Crystal record: Zn4Si4Bi6SbP (P1)

This crystal was modelled from Zn2Si2As3Sb (C2; itself a constructed crystal) by replacing As by Bi, then replacing 50% of the Sb by P in an ordered pattern.

Method
Structure relaxed by PBEsol in the program GPAW. Relaxed separately: the machine-learned potential PET-OMat-S+D3(BJ) and SG4 (VASP).

Computing times, on virtual CPUs of a shared AMD EPYC server
Method | k-points | One run
PBEsol (GPAW) | 4×4×3 | 7.1 min on 8 CPUs
SG4 (VASP) | 4×4×3 | not given
r2SCAN (GPAW) | 4×4×3 | 62 min on 8 CPUs
HSE06 (VASP) | 2×2×2 | not given
PET-OMat-S+D3(BJ) | n/a | under 1 s on 1 CPU
One run is the wall time to compute the 16-atom cell from scratch, at fixed geometry with those k-points, plus any analysis of its bands, orbitals and charges, which differs between methods.

The formation energy's elemental references include orthorhombic P. SG4 is a GGA for solids, built on the semiclassical atom's expansion to fourth order.

Structure
The crystal is triclinic (P1). Its primitive cell in extended XYZ format, in Å:
16
Lattice="-3.9592 -3.0762 -5.3634 -6.7527 3.0745 0.0345 2.798 6.1573 -5.403" pbc="T T T"
Si -3.362 -0.047 -3.507
Si -7.246 3.107 -8.719
Si -4.584 6.201 -7.389
Si -4.588 -0.054 -7.218
Zn -1.959 3.197 -5.992
Zn -8.983 0.271 -5.895
Zn -5.889 3.175 -4.716
Zn -2.961 3.367 -10.219
Bi -5.321 1.594 -2.644
Bi -2.58 1.599 -8.078
Bi 0.135 4.7 -6.739
Bi -6.691 1.534 -6.633
Bi -5.228 4.694 -9.479
Bi -1.256 1.543 -4.017
P -3.979 -1.308 -5.362
Sb -3.944 4.731 -5.373

Properties
Formation energy (eV/atom): PBEsol gives 0.172, PET-OMat-S+D3(BJ) gives 0.234, SG4 gives 0.217
Volume per atom (Å³): PBEsol gives 27.98, PET-OMat-S+D3(BJ) gives 28.33, SG4 gives 27.86
Bulk modulus (GPa): PET-OMat-S+D3(BJ) gives 49

It has no band gap in PBEsol.

Stability
At 0 K, PET-OMat-S+D3(BJ) finds no imaginary vibration at the zone centre. In PBEsol it is unstable against its elements.